Relaxed crystal structures

RbNa2As (Pmmn), relaxed in HSEsol:
{"group": "Pmmn", "origin": 2, "cell": {"a": 5.042, "b": 6.748, "c": 7.273}, "sites": [["Rb", "2a", 0.25, 0.25, 0.0681], ["Na", "4e", 0.25, 0.0282, 0.6109], ["As", "2b", 0.25, 0.75, 0.2934]]}

NaMgAs (P4/nmm), relaxed in HSEsol:
{"group": "P4/nmm", "origin": 2, "cell": {"a": 4.371, "c": 7.081}, "sites": [["Mg", "2a", 0.75, 0.25, 0], ["As", "2c", 0.25, 0.25, 0.2163], ["Na", "2c", 0.25, 0.25, 0.6325]]}

Rb2SiAs2 (Ibam), relaxed in HSEsol:
{"group": "Ibam", "cell": {"a": 13.712, "b": 7.217, "c": 6.357}, "sites": [["Si", "4a", 0, 0, 0.25], ["As", "8j", 0.0959, 0.1617, 0], ["Rb", "8j", 0.3554, 0.1659, 0]]}

Na2CuAs (Cmcm), relaxed in HSEsol:
{"group": "Cmcm", "cell": {"a": 8.771, "b": 7.124, "c": 5.266}, "sites": [["Cu", "4a", 0, 0, 0], ["As", "4c", 0, 0.2672, 0.25], ["Na", "8g", 0.1739, 0.6442, 0.25]]}

Rb2CuAs (Cmcm), relaxed in HSEsol:
{"group": "Cmcm", "cell": {"a": 10.451, "b": 7.587, "c": 6.111}, "sites": [["Cu", "4a", 0, 0, 0], ["As", "4c", 0, 0.2301, 0.25], ["Rb", "8g", 0.167, 0.6507, 0.25]]}

RbCaAs (P4/nmm), relaxed in HSEsol:
{"group": "P4/nmm", "origin": 2, "cell": {"a": 5.105, "c": 7.854}, "sites": [["Ca", "2a", 0.75, 0.25, 0], ["As", "2c", 0.25, 0.25, 0.1861], ["Rb", "2c", 0.25, 0.25, 0.627]]}

RbMgAs (P4/nmm), relaxed in HSEsol:
{"group": "P4/nmm", "origin": 2, "cell": {"a": 4.571, "c": 8.029}, "sites": [["Mg", "2a", 0.75, 0.25, 0], ["As", "2c", 0.25, 0.25, 0.1812], ["Rb", "2c", 0.25, 0.25, 0.6447]]}
